Relaxed surfaces of CdSb2 (I4122)

Miller indices refer to the conventional cell with roughly a = 8.7 Å, c = 5.2 Å. A slab's termination, or an adsorbate's site, needn't be the most stable one. Unless it was free, the lattice is the bulk crystal's, which may come from another functional.

A (100) slab (16 Cd and 32 Sb atoms), relaxed in r2SCAN+rVV10 with the first 24 atoms held:
48
Lattice="8.6541 0 0 0 10.0884 0 0 0 29.8952" pbc="T T F"
Sb 2.164 0.631 11.517
Sb 2.164 5.675 11.517
Cd 4.327 2.522 11.888
Cd 0 3.783 11.888
Cd 4.327 7.566 11.888
Cd 0 8.827 11.888
Sb 6.491 0.631 12.258
Sb 6.491 5.675 12.258
Sb 8.284 1.892 14.051
Sb 4.698 4.414 14.051
Sb 8.284 6.936 14.051
Sb 4.698 9.458 14.051
Sb 6.491 3.153 15.844
Sb 6.491 8.197 15.844
Cd 0 0 16.215
Cd 4.327 1.261 16.215
Cd 0 5.044 16.215
Cd 4.327 6.305 16.215
Sb 2.164 3.153 16.585
Sb 2.164 8.197 16.585
Sb 0.37 1.892 18.378
Sb 3.957 4.414 18.378
Sb 0.37 6.936 18.378
Sb 3.957 9.458 18.378
Sb 6.836 6.605 6.084
Cd 7.776 8.943 7.231
Sb 7.484 1.64 7.495
Cd 8.57 4.919 7.487
Cd 4.617 6.582 7.731
Sb 2.364 3.218 7.793
Sb 2.139 8.118 7.826
Cd 4.899 1.663 8.551
Sb 0.567 2.164 9.667
Sb 4.037 4.497 9.702
Sb 0.388 6.879 9.705
Sb 3.854 9.368 9.695
Sb 2.164 0.631 20.172
Sb 2.164 5.676 20.174
Cd 4.316 2.463 20.411
Cd 0.02 8.881 20.416
Cd 0.086 3.739 20.652
Sb 6.492 5.675 20.731
Cd 4.244 7.611 20.65
Sb 6.494 0.629 21.4
Sb 5.523 3.771 22.642
Sb 7.458 7.579 22.645
Sb 7.979 2.369 23.031
Sb 5.001 8.981 23.03

A (101) slab (16 Cd and 32 Sb atoms), relaxed in r2SCAN+rVV10:
48
Lattice="8.6541 0 0 0 10.0169 0 0 0 31.8118" pbc="T T F"
Sb 2.65 1.105 7.118
Sb 5.877 5.169 7.114
Sb 5.228 2.402 7.424
Cd 0.947 2.428 8.864
Cd 4.529 6.824 8.897
Sb 7.859 4.686 9.111
Sb 3.802 9.565 9.248
Cd 4.602 2.195 10.142
Cd 0.014 7.001 10.437
Sb 1.995 8.799 11.28
Sb 0.206 0.97 11.45
Sb 6.514 3.824 11.471
Sb 2.155 3.058 11.709
Sb 4.602 5.904 11.659
Sb 6.337 8.164 11.773
Cd 0.094 4.501 13.13
Cd 4.103 9.25 13.245
Sb 3.907 2.099 13.74
Sb 8.189 7.289 13.764
Cd 8.521 0.131 14.19
Cd 4.3 4.918 14.331
Sb 2.05 1.263 15.721
Sb 6.442 6.272 15.742
Sb 0.298 3.489 15.847
Sb 4.626 8.433 15.964
Sb 6.377 0.642 16.091
Sb 2.115 5.65 16.07
Cd 8.627 7.004 17.481
Cd 4.194 1.774 17.622
Sb 3.861 4.633 18.048
Sb 8.234 9.823 18.072
Cd 8.43 2.672 18.567
Cd 4.421 7.421 18.681
Sb 2.01 3.758 20.038
Sb 6.482 8.864 20.103
Sb 0.275 6.018 20.152
Sb 2.187 8.098 20.34
Sb 4.533 0.935 20.361
Sb 6.322 3.123 20.532
Cd 4.341 4.921 21.375
Cd 0.274 9.727 21.67
Sb 8.129 2.357 22.564
Sb 3.532 7.236 22.701
Cd 0.202 5.098 22.915
Cd 5.274 9.494 22.947
Sb 0.901 9.52 24.387
Sb 6.977 0.8 24.694
Sb 1.55 6.753 24.698

A (411) slab (12 Cd and 24 Sb atoms), relaxed in r2SCAN+rVV10 with the first 14 atoms held:
36
Lattice="9.7312 0 0 -0.0739 10.0166 0 0 0 26.8865" pbc="T T F"
Sb 9.058 2.817 11.371
Cd 0 0 11.461
Cd 8.714 5.636 11.945
Sb 2.561 4.395 12.589
Sb 2.194 8.761 12.755
Sb 7.389 9.083 13.004
Sb 5.136 5.328 13.309
Cd 5.809 2.511 13.398
Cd 4.792 8.147 13.883
Sb 8.37 6.906 14.527
Sb 8.077 1.255 14.693
Sb 3.541 1.578 14.941
Sb 1.214 7.839 15.247
Cd 1.887 5.022 15.336
Sb 8.384 1.21 8.097
Cd 7.744 4.656 8.494
Sb 0.421 3.382 8.746
Sb 3.043 0.31 8.776
Sb 0.344 9.147 8.794
Sb 5.123 4.033 9.122
Cd 3.97 8.12 10.165
Sb 6.454 1.867 10.498
Cd 2.885 2.272 10.733
Sb 6.028 6.215 10.754
Sb 1.563 6.534 11.004
Cd 0.981 0.685 15.993
Sb 4.369 9.339 16.443
Sb 4.058 3.764 16.703
Cd 6.779 3.271 16.823
Sb 9.39 4.153 17.011
Sb 6.96 0.349 17.157
Cd 8.453 8.026 17.303
Sb 0.582 1.891 18.511
Sb 8.983 6.035 19.134
Sb 3.212 2.768 19.212
Cd 1.823 5.154 19.408
